Relaxed crystal structures

Ca7Al3N2 (Cmmm), relaxed in r2SCAN:
{"group": "Cmmm", "cell": {"a": 4.781, "b": 24.349, "c": 4.916}, "sites": [["Ca", "2a", 0, 0, 0], ["Ca", "4i", 0, 0.1978, 0], ["Ca", "4i", 0, 0.3994, 0], ["Ca", "4j", 0, 0.101, 0.5], ["Al", "2c", 0.5, 0, 0.5], ["Al", "4j", 0, 0.2828, 0.5], ["N", "4i", 0, 0.103, 0]]}

Ca4Al2N (Cmmm), relaxed in r2SCAN:
{"group": "Cmmm", "cell": {"a": 4.742, "b": 14.237, "c": 4.951}, "sites": [["N", "2a", 0, 0, 0], ["Ca", "2b", 0.5, 0, 0], ["Ca", "2d", 0, 0, 0.5], ["Ca", "4i", 0, 0.1642, 0], ["Al", "4j", 0, 0.3087, 0.5]]}

La9Al3N2 (P-3m1), relaxed in r2SCAN:
{"group": "P-3m1", "cell": {"a": 7.173, "c": 8.782}, "sites": [["La", "3e", 0.5, 0, 0], ["La", "6i", 0.1706, 0.8294, 0.3295], ["Al", "1a", 0, 0, 0], ["Al", "2d", "1/3", "2/3", 0.6656], ["N", "2d", "1/3", "2/3", 0.1735]]}

Sc9Al3N2 (P-3m1), relaxed in r2SCAN:
{"group": "P-3m1", "cell": {"a": 6.252, "c": 7.669}, "sites": [["Sc", "3e", 0.5, 0, 0], ["Sc", "6i", 0.1693, 0.8307, 0.3297], ["Al", "1a", 0, 0, 0], ["Al", "2d", "1/3", "2/3", 0.6642], ["N", "2d", "1/3", "2/3", 0.1638]]}

La9Al3N2 (P4/mmm), relaxed in r2SCAN:
{"group": "P4/mmm", "cell": {"a": 5.093, "c": 15.059}, "sites": [["La", "2f", 0, 0.5, 0], ["La", "4i", 0, 0.5, 0.332], ["La", "2h", 0.5, 0.5, 0.1662], ["La", "1d", 0.5, 0.5, 0.5], ["Al", "2g", 0, 0, 0.1644], ["Al", "1b", 0, 0, 0.5], ["N", "2h", 0.5, 0.5, 0.3297]]}
